Relaxed structures from a DFT study of interstitial Cu at the threading mixed (a+c) dislocation in GaN (P63mc)

They can include metastable forms and reference structures, such as a clean host or a free molecule. Learned potentials proposed many of the starting structures, and made any amorphous part.

The defect in the dipole's cell (CuGa336N336, charge -1), relaxed in r2SCAN:
673
Lattice="19.2073 -19.3712 2.4399 18.9034 19.3712 -3.2153 0 0 10.3674" pbc="T T T"
N 21.714 9.218 -1.766
N 16.955 12.014 -1.82
N 23.347 11.995 -1.776
N 20.181 11.988 -1.727
N 15.524 14.905 -1.68
Ga 13.676 10.174 -1.553
N 18.775 14.774 -1.6
N 21.951 14.763 -1.604
Ga 28.043 7.448 -1.507
Ga 26.454 10.162 -1.366
N 20.663 17.542 -1.387
N 17.503 17.595 -1.361
Ga 16.893 10.135 -1.255
Ga 15.341 13.003 -1.253
Ga 24.914 7.425 -1.202
Ga 23.304 10.159 -1.169
Ga 24.947 12.915 -1.17
Ga 26.619 4.717 -1.138
Ga 18.546 7.359 -1.137
Ga 21.757 7.392 -1.084
Ga 20.119 10.137 -1.13
Ga 18.586 12.908 -1.08
Ga 21.786 12.908 -1.062
Ga 23.504 4.653 -0.952
Ga 20.329 4.619 -0.923
Ga 17.219 15.716 -0.909
Ga 20.396 15.677 -0.891
Ga 28.586 2.083 -0.819
Ga 22.283 1.874 -0.658
Ga 25.435 1.927 -0.729
Ga 19.123 18.464 -0.654
Ga 35.342 0.972 -0.582
Ga 32.201 1.242 -0.594
Ga 19.127 1.831 -0.642
Ga 30.296 -0.537 -0.512
Ga 27.278 -0.769 -0.416
N 32.574 4.785 -0.362
N 7.083 4.636 -0.279
Ga 12.849 0.541 -0.131
Ga 34.17 3.777 -0.095
N 10.359 4.573 -0.114
N 8.857 7.384 -0.076
Ga 9.887 0.842 0.035
Ga 3.579 0.921 0.077
Ga 6.741 0.913 0.052
N 10.51 10.184 0.073
N 12.123 7.318 0.212
Ga 16.774 -3.796 0.305
Ga 5.448 3.695 0.272
Ga 8.66 3.665 0.333
N 29.56 4.799 0.265
N 13.73 4.404 0.408
Ga 7.208 6.466 0.447
N 27.983 7.471 0.432
N 13.737 10.175 0.418
Ga 31.162 -6.435 0.624
Ga 11.932 3.577 0.558
Ga 10.43 6.415 0.632
N 15.333 7.283 0.592
N 26.411 10.183 0.578
N 12.2 -4.773 0.726
Ga 31.196 4.074 0.722
N 24.893 7.42 0.744
N 16.929 10.124 0.71
N 15.419 12.993 0.714
Ga 15.391 -6.586 0.829
N 26.593 4.695 0.804
N 18.568 7.333 0.826
Ga 12.087 9.212 0.849
N 20.125 10.134 0.827
N 23.286 10.166 0.782
N 24.907 12.946 0.778
N 10.644 -7.438 0.887
N 17.123 4.507 0.919
Ga 29.61 6.603 0.886
N 21.761 7.377 0.87
N 18.604 12.919 0.88
N 21.77 12.928 0.892
N 20.355 4.585 1.037
N 23.515 4.63 0.999
Ga 13.678 6.293 1.016
N 17.29 15.748 1.048
Ga 13.842 -9.27 1.074
N 33.595 -1.538 1.105
N 28.642 2.016 1.133
Ga 28.022 9.272 1.064
Ga 13.709 12.075 1.06
N 20.397 15.714 1.064
N 7.556 -7.388 1.244
Ga 13.84 -4.059 1.184
N 25.468 1.895 1.229
Ga 15.283 9.179 1.194
Ga 12.275 -6.585 1.336
N 9.232 -4.668 1.274
N 32.239 1.371 1.341
N 16.001 1.643 1.34
N 19.155 1.785 1.317
N 22.314 1.841 1.299
Ga 26.504 6.534 1.31
Ga 24.884 9.249 1.346
N 19.099 18.512 1.299
N 30.314 -0.516 1.411
N 35.394 1.089 1.374
Ga 28.198 3.843 1.394
Ga 16.953 6.403 1.402
Ga 18.515 9.202 1.418
Ga 16.953 11.983 1.388
Ga 10.693 -9.241 1.503
N 6.176 -4.609 1.512
Ga 31.029 -3.789 1.523
N 27.302 -0.791 1.528
Ga 20.189 6.454 1.547
Ga 23.37 6.484 1.515
Ga 21.722 9.225 1.465
Ga 20.176 11.973 1.499
Ga 23.353 11.989 1.458
N 11.205 -1.986 1.564
N 21.055 -0.959 1.63
N 24.203 -0.913 1.578
Ga 15.589 3.519 1.571
Ga 18.799 14.746 1.634
Ga 21.949 14.745 1.629
Ga 15.651 14.816 1.589
Ga 33.363 -3.365 1.701
N 8.07 -1.85 1.694
N 14.756 -1.365 1.695
N 17.886 -1.052 1.705
Ga 18.801 3.657 1.732
Ga 25.129 3.746 1.664
Ga 9.168 -6.505 1.786
N 29.161 -3.39 1.763
N 4.917 -1.831 1.783
Ga 35.219 -0.782 1.837
N 12.83 0.57 1.799
Ga 21.989 3.704 1.752
N 34.146 3.883 1.84
Ga 20.643 17.519 1.844
Ga 10.834 -3.823 1.853
N 22.983 -3.706 1.897
N 26.153 -3.659 1.901
Ga 32.141 -0.564 1.926
Ga 27.127 1.073 1.949
Ga 17.489 17.553 1.863
N 19.846 -3.746 1.994
N 3.61 0.947 2.031
N 6.768 0.941 2.006
N 9.902 0.882 1.986
Ga 23.951 0.959 2.008
Ga 30.363 1.48 2.017
N 23.075 -14.725 2.132
N 24.794 -6.46 2.114
Ga 7.778 -3.708 2.146
Ga 17.658 0.836 2.088
Ga 20.791 0.916 2.053
N 19.906 -14.718 2.209
N 24.826 -11.972 2.241
N 23.261 -9.228 2.237
N 21.606 -6.488 2.159
N 28.041 -6.383 2.233
N 16.756 -3.88 2.241
Ga 14.651 0.581 2.24
Ga 33.861 2.028 2.162
N 5.475 3.72 2.229
N 21.629 -11.981 2.268
N 20.087 -9.248 2.349
N 26.48 -9.202 2.283
Ga 4.651 -3.69 2.278
Ga 22.689 -1.835 2.34
Ga 25.843 -1.777 2.304
Ga 28.963 -1.567 2.253
N 8.69 3.699 2.295
N 16.785 -14.657 2.405
N 18.474 -11.969 2.438
N 18.463 -6.538 2.358
Ga 19.536 -1.88 2.415
Ga 12.878 -1.397 2.402
Ga 9.713 -1.002 2.39
N 7.231 6.485 2.406
Ga 16.382 -2.033 2.521
Ga 3.371 -0.919 2.521
Ga 6.535 -0.929 2.467
N 11.964 3.597 2.514
N 31.066 3.777 2.538
Ga 19.618 -18.448 2.567
N 16.933 -9.256 2.618
N 31.332 -6.358 2.602
Ga 24.619 -4.584 2.605
N 10.466 6.428 2.598
Ga 21.481 -15.682 2.743
Ga 21.462 -4.623 2.656
Ga 27.872 -4.481 2.672
Ga 11.566 1.703 2.714
Ga 8.392 1.82 2.731
Ga 5.224 1.853 2.727
N 15.336 -11.935 2.761
Ga 23.226 -7.372 2.807
Ga 26.437 -7.321 2.833
N 15.335 -6.559 2.767
Ga 18.372 -4.684 2.841
Ga 2.063 1.854 2.762
N 29.545 6.544 2.824
N 12.129 9.189 2.822
Ga 18.342 -15.674 2.863
Ga 20.063 -12.917 2.949
Ga 23.223 -12.907 2.852
Ga 21.692 -10.153 2.926
Ga 24.871 -10.124 2.887
Ga 20.079 -7.411 2.932
Ga 7.103 4.614 2.942
Ga 32.675 4.69 2.888
Ga 28.078 -10.119 3.013
N 13.786 -9.239 3.014
N 13.723 -3.777 3.001
N 13.74 6.295 2.995
N 27.972 9.244 3.004
N 13.769 12.038 3.047
Ga 18.549 -10.163 3.117
Ga 29.699 -7.265 3.089
Ga 10.363 4.534 3.098
Ga 8.85 7.378 3.139
Ga 16.938 -12.887 3.19
N 12.206 -11.894 3.206
Ga 16.963 -7.441 3.228
N 15.326 9.162 3.167
N 12.214 -6.527 3.275
Ga 15.311 -4.722 3.322
N 28.099 3.744 3.334
N 26.449 6.489 3.254
N 24.857 9.232 3.293
Ga 10.496 10.191 3.273
N 10.638 -9.207 3.443
N 16.984 6.378 3.369
Ga 12.083 7.301 3.42
N 18.537 9.193 3.38
N 21.719 9.215 3.419
N 16.987 11.987 3.358
N 23.351 11.993 3.408
Ga 15.412 -10.144 3.451
N 15.54 3.521 3.513
Ga 29.699 4.747 3.514
N 20.183 6.428 3.504
N 23.339 6.45 3.466
N 20.191 11.983 3.457
N 15.582 14.825 3.542
Ga 13.833 -12.804 3.606
Cu 31.849 -4.708 3.643
N 33.496 -3.386 3.58
N 25.068 3.686 3.611
Ga 13.764 4.422 3.642
Ga 13.694 10.159 3.627
N 18.782 14.769 3.597
N 21.954 14.761 3.583
Ga 13.838 -7.446 3.671
N 9.11 -6.464 3.729
N 18.766 3.623 3.69
N 21.944 3.659 3.706
Ga 28.043 7.448 3.677
N 10.74 -3.739 3.787
N 35.208 -0.736 3.786
Ga 15.303 7.292 3.803
Ga 26.455 10.162 3.818
N 20.659 17.538 3.801
N 17.489 17.572 3.825
Ga 12.267 -10.109 3.874
N 32.148 -0.557 3.859
N 27.083 0.985 3.908
Ga 16.906 10.118 3.93
Ga 15.376 12.94 3.935
Ga 12.352 -4.729 3.972
N 17.613 0.792 4.038
N 20.743 0.865 4.006
N 23.898 0.902 3.964
N 30.303 1.35 3.954
Ga 26.622 4.714 4.047
Ga 18.551 7.352 4.048
Ga 24.916 7.424 3.982
Ga 23.306 10.158 4.016
Ga 24.949 12.915 4.014
Ga 10.712 -7.419 4.132
N 7.717 -3.658 4.091
N 33.862 2.107 4.113
Ga 17.083 4.558 4.133
Ga 21.76 7.389 4.1
Ga 20.124 10.133 4.054
Ga 18.596 12.899 4.103
Ga 21.79 12.907 4.123
N 4.614 -3.649 4.229
N 28.994 -1.749 4.205
N 14.616 0.55 4.173
Ga 23.509 4.649 4.233
N 22.65 -1.887 4.294
N 25.825 -1.838 4.258
N 12.826 -1.325 4.337
N 9.657 -0.95 4.349
Ga 20.333 4.616 4.262
Ga 17.202 15.696 4.29
Ga 20.394 15.674 4.298
N 19.491 -1.935 4.369
Ga 33.581 -1.661 4.362
N 6.483 -0.881 4.422
Ga 28.6 2.078 4.37
N 19.653 -18.407 4.523
Ga 7.584 -7.389 4.485
Ga 9.265 -4.693 4.518
N 16.382 -2.113 4.471
N 3.331 -0.875 4.474
Ga 19.134 1.828 4.543
Ga 22.294 1.869 4.525
Ga 25.454 1.914 4.459
Ga 19.107 18.454 4.527
N 21.423 -4.663 4.606
N 24.624 -4.62 4.561
Ga 35.382 1.014 4.615
Ga 32.222 1.262 4.596
Ga 15.982 1.72 4.562
N 21.503 -15.654 4.695
Ga 6.176 -4.625 4.749
N 27.959 -4.539 4.655
Ga 30.353 -0.543 4.655
N 11.505 1.785 4.671
N 2.022 1.897 4.715
N 5.184 1.892 4.681
N 8.355 1.866 4.687
N 18.357 -15.619 4.811
N 23.232 -12.89 4.805
N 24.874 -10.124 4.844
N 23.208 -7.387 4.762
N 26.442 -7.344 4.798
N 18.299 -4.741 4.785
Ga 11.155 -2.073 4.798
Ga 24.211 -0.887 4.809
Ga 27.37 -0.816 4.771
N 32.57 4.788 4.824
N 20.058 -12.893 4.897
N 21.678 -10.149 4.876
N 20.035 -7.429 4.879
Ga 8.041 -1.883 4.921
Ga 14.732 -1.281 4.933
Ga 17.874 -0.991 4.927
Ga 21.046 -0.922 4.857
N 7.084 4.634 4.903
N 28.105 -10.119 4.976
Ga 4.893 -1.853 5.013
N 16.911 -12.854 5.131
N 18.514 -10.159 5.061
N 29.744 -7.293 5.066
Ga 22.996 -3.675 5.121
Ga 26.216 -3.63 5.101
Ga 12.851 0.539 5.053
Ga 34.175 3.794 5.09
N 10.36 4.57 5.069
N 8.856 7.376 5.103
N 16.894 -7.47 5.171
Ga 19.848 -3.707 5.226
Ga 9.89 0.841 5.219
Ga 6.745 0.913 5.236
N 10.511 10.162 5.24
Ga 18.122 -17.477 5.285
Ga 24.798 -6.431 5.342
N 15.195 -4.812 5.259
Ga 3.587 0.923 5.261
Ga 19.964 -14.744 5.444
Ga 23.113 -14.748 5.361
N 15.356 -10.157 5.392
Ga 21.616 -6.46 5.39
Ga 28.041 -6.393 5.448
Ga 29.613 -3.627 5.35
N 12.122 7.31 5.395
N 13.764 -12.836 5.546
Ga 21.663 -11.986 5.501
Ga 24.839 -11.976 5.467
Ga 23.273 -9.213 5.466
Ga 26.473 -9.191 5.504
Ga 16.785 -3.796 5.488
Ga 5.45 3.695 5.455
Ga 8.661 3.663 5.516
N 29.557 4.796 5.452
Ga 16.863 -14.7 5.647
Ga 20.117 -9.236 5.585
N 13.764 -7.479 5.61
Ga 18.49 -6.508 5.598
N 31.478 -4.38 5.575
N 13.732 4.401 5.592
Ga 7.207 6.461 5.628
N 27.982 7.47 5.616
N 13.73 10.156 5.602
Ga 18.528 -11.983 5.677
Ga 11.933 3.575 5.741
N 12.203 -10.135 5.813
Ga 10.429 6.409 5.815
N 15.334 7.279 5.777
N 26.409 10.184 5.762
Ga 16.983 -9.265 5.859
Ga 31.336 -6.314 5.907
N 12.203 -4.773 5.909
Ga 31.192 4.073 5.909
N 24.893 7.419 5.927
N 16.923 10.126 5.897
N 15.382 12.967 5.904
Ga 15.402 -11.969 6.003
Ga 15.395 -6.586 6.012
N 26.595 4.69 5.989
N 18.567 7.335 6.011
Ga 12.082 9.197 6.035
N 20.121 10.138 6.011
N 23.283 10.168 5.966
N 24.902 12.947 5.963
N 10.645 -7.438 6.071
N 17.124 4.506 6.104
Ga 29.608 6.602 6.07
N 21.761 7.378 6.054
N 18.583 12.92 6.063
N 21.76 12.931 6.076
N 20.357 4.586 6.221
N 23.518 4.627 6.184
Ga 13.678 6.29 6.2
Ga 28.02 9.272 6.248
N 17.143 15.732 6.245
Ga 13.843 -9.269 6.258
N 33.527 -1.647 6.309
N 28.643 2.002 6.322
Ga 13.701 12.038 6.256
N 20.344 15.709 6.252
Ga 12.273 -11.932 6.449
N 7.558 -7.389 6.428
Ga 13.844 -4.059 6.365
N 25.479 1.882 6.415
Ga 15.281 9.174 6.379
Ga 12.277 -6.584 6.519
N 9.233 -4.668 6.458
Ga 33.149 -3.558 6.497
N 32.238 1.331 6.536
N 16.002 1.644 6.523
N 19.157 1.786 6.501
N 22.318 1.839 6.482
Ga 26.504 6.531 6.494
Ga 24.882 9.249 6.53
N 19.061 18.499 6.481
N 30.313 -0.559 6.588
N 35.376 1.039 6.572
Ga 28.198 3.832 6.581
Ga 16.953 6.403 6.587
Ga 18.511 9.205 6.602
Ga 21.719 9.228 6.649
Ga 16.935 11.991 6.581
Ga 23.347 11.993 6.642
Ga 10.694 -9.241 6.686
N 6.177 -4.609 6.697
N 11.206 -1.987 6.748
N 27.341 -0.844 6.717
Ga 20.189 6.455 6.731
Ga 23.371 6.483 6.699
Ga 20.164 11.981 6.684
Ga 15.421 14.82 6.695
N 21.06 -0.959 6.813
N 24.214 -0.918 6.762
Ga 15.587 3.519 6.753
Ga 25.132 3.738 6.845
Ga 21.918 14.749 6.811
Ga 18.716 14.75 6.81
N 8.07 -1.851 6.878
N 14.758 -1.364 6.878
N 17.889 -1.051 6.888
Ga 18.802 3.658 6.915
Ga 21.991 3.703 6.935
Ga 9.169 -6.506 6.97
Ga 10.835 -3.823 7.036
N 4.916 -1.832 6.968
Ga 35.17 -0.851 7.016
N 12.831 0.569 6.982
N 34.145 3.868 7.024
Ga 17.442 17.542 7.049
Ga 20.618 17.517 7.026
N 22.991 -3.707 7.074
N 26.166 -3.673 7.051
Ga 32.125 -0.604 7.116
Ga 27.137 1.037 7.122
N 18.087 -17.424 7.239
N 19.85 -3.745 7.176
N 3.608 0.944 7.216
N 6.767 0.939 7.19
N 9.903 0.881 7.17
Ga 20.792 0.916 7.235
Ga 23.954 0.955 7.19
Ga 30.349 1.429 7.19
N 23.078 -14.724 7.315
N 21.608 -6.487 7.342
N 24.798 -6.467 7.3
Ga 7.778 -3.709 7.33
N 29.402 -3.575 7.297
Ga 17.659 0.837 7.271
Ga 33.853 2.012 7.343
N 19.915 -14.709 7.393
N 24.825 -11.976 7.423
N 23.261 -9.229 7.419
N 28.035 -6.446 7.41
N 16.759 -3.879 7.424
Ga 29.003 -1.67 7.425
Ga 14.651 0.581 7.424
N 5.471 3.715 7.412
N 21.632 -11.978 7.451
N 20.087 -9.246 7.532
N 26.474 -9.218 7.464
N 18.464 -6.536 7.541
Ga 4.651 -3.69 7.464
Ga 22.691 -1.837 7.519
Ga 25.849 -1.793 7.478
N 8.689 3.695 7.479
N 16.792 -14.647 7.59
N 18.476 -11.964 7.622
Ga 19.538 -1.879 7.597
Ga 12.879 -1.398 7.586
Ga 9.713 -1.003 7.574
N 7.22 6.47 7.588
Ga 16.383 -2.033 7.704
Ga 3.366 -0.922 7.705
Ga 6.534 -0.93 7.651
N 11.964 3.595 7.697
N 31.071 3.774 7.724
Ga 19.634 -18.44 7.751
N 16.933 -9.254 7.801
Ga 21.463 -4.622 7.836
Ga 24.615 -4.589 7.778
Ga 27.8 -4.545 7.806
N 10.462 6.422 7.782
Ga 21.486 -15.679 7.927
N 15.335 -11.932 7.945
N 31.338 -6.395 7.867
Ga 11.566 1.702 7.897
Ga 2.057 1.848 7.946
Ga 5.221 1.849 7.911
Ga 8.392 1.817 7.915
Ga 23.223 -12.908 8.035
Ga 23.224 -7.375 7.991
Ga 26.424 -7.345 8.027
N 15.335 -6.557 7.951
Ga 18.374 -4.682 8.023
N 29.545 6.543 8.008
N 12.113 9.185 8.009
Ga 18.353 -15.658 8.05
Ga 20.066 -12.912 8.133
Ga 21.692 -10.152 8.11
Ga 24.866 -10.133 8.071
Ga 20.079 -7.41 8.116
Ga 7.099 4.605 8.126
Ga 32.676 4.688 8.07
Ga 28.074 -10.133 8.188
N 13.785 -9.238 8.197
N 13.723 -3.775 8.183
N 13.739 6.295 8.178
N 27.971 9.244 8.188
N 13.71 12.071 8.221
Ga 18.549 -10.16 8.3
Ga 29.66 -7.32 8.266
Ga 10.363 4.53 8.282
Ga 8.836 7.355 8.324
Ga 16.94 -12.88 8.375
N 12.203 -11.893 8.39
Ga 16.963 -7.439 8.412
Ga 31.244 -4.487 8.412
N 26.448 6.49 8.437
N 15.311 9.176 8.351
N 12.213 -6.526 8.459
Ga 15.311 -4.72 8.506
N 33.057 -3.569 8.505
N 28.098 3.746 8.518
N 24.855 9.233 8.476
Ga 10.447 10.133 8.468
Ga 15.412 -10.142 8.635
N 10.637 -9.206 8.627
N 16.98 6.384 8.552
N 23.336 6.453 8.649
Ga 12.081 7.296 8.606
N 18.526 9.203 8.563
N 15.538 3.523 8.696
Ga 29.701 4.745 8.695
N 20.178 6.432 8.688
Ga 13.831 -12.801 8.79
N 25.062 3.692 8.791
Ga 13.763 4.423 8.826
Ga 13.838 -7.445 8.854
N 9.108 -6.463 8.913
N 18.762 3.626 8.873
N 21.939 3.662 8.889
N 10.737 -3.738 8.971
N 35.113 -0.82 8.962
Ga 15.297 7.3 8.987
Ga 12.265 -10.108 9.058
N 32.083 -0.599 9.055
N 23.882 0.907 9.145
N 27.056 0.999 9.081
N 30.277 1.33 9.127
Ga 12.351 -4.727 9.156
N 17.608 0.794 9.22
N 20.733 0.868 9.188
Ga 10.71 -7.417 9.316
N 7.709 -3.658 9.276
N 33.841 2.085 9.29
Ga 17.079 4.562 9.316
N 4.595 -3.65 9.415
N 25.767 -1.84 9.436
N 28.884 -1.693 9.371
N 14.612 0.552 9.357
N 22.619 -1.887 9.474
Ga 33.459 -1.77 9.516
N 12.822 -1.324 9.521
N 9.652 -0.95 9.533
N 19.476 -1.935 9.551
N 6.475 -0.882 9.606
N 19.648 -18.416 9.707
Ga 7.581 -7.388 9.669
Ga 9.26 -4.692 9.702
N 24.512 -4.637 9.734
N 27.597 -4.626 9.742
N 16.375 -2.113 9.654
N 3.314 -0.879 9.659
Ga 15.978 1.722 9.745
N 21.381 -4.67 9.786
N 21.499 -15.66 9.88
N 23.183 -7.401 9.945
Ga 6.164 -4.623 9.932
N 11.502 1.786 9.855
N 2.01 1.891 9.899
N 5.178 1.891 9.865
N 8.352 1.866 9.871
N 18.35 -15.635 9.998
N 23.226 -12.897 9.989
N 24.858 -10.139 10.028
N 26.393 -7.378 9.988
N 18.282 -4.744 9.967
Ga 11.151 -2.072 9.982
Ga 21.027 -0.918 10.041
Ga 24.171 -0.879 9.991
N 20.053 -12.901 10.082
N 21.668 -10.157 10.06
N 20.023 -7.435 10.063
Ga 8.035 -1.883 10.105
Ga 14.727 -1.281 10.116
Ga 17.865 -0.989 10.111
N 18.509 -10.164 10.245
N 28.073 -10.16 10.153
N 29.613 -7.41 10.227
N 30.64 -4.652 10.196
Ga 29.037 -3.494 10.194
Ga 4.881 -1.852 10.196
N 16.909 -12.861 10.316
Ga 22.933 -3.674 10.309
Ga 26.045 -3.635 10.307
N 16.889 -7.472 10.355
N 15.187 -4.813 10.443
Ga 19.824 -3.707 10.412
Ga 18.108 -17.5 10.469
Ga 23.108 -14.754 10.545
Ga 24.764 -6.441 10.523
Ga 19.959 -14.753 10.628
N 15.354 -10.159 10.576
Ga 21.6 -6.464 10.574
Ga 27.971 -6.397 10.63
N 13.765 -12.838 10.729
Ga 21.658 -11.993 10.685
Ga 24.832 -11.986 10.651
Ga 23.262 -9.222 10.65
Ga 26.454 -9.211 10.688
Ga 16.86 -14.708 10.83
Ga 20.111 -9.241 10.769
N 13.761 -7.481 10.794
Ga 18.482 -6.51 10.783
Ga 18.525 -11.987 10.861
N 12.202 -10.136 10.997
Ga 16.98 -9.267 11.043
Ga 15.402 -11.971 11.187
Ga 12.273 -11.934 11.633
N 18.057 -17.453 12.42
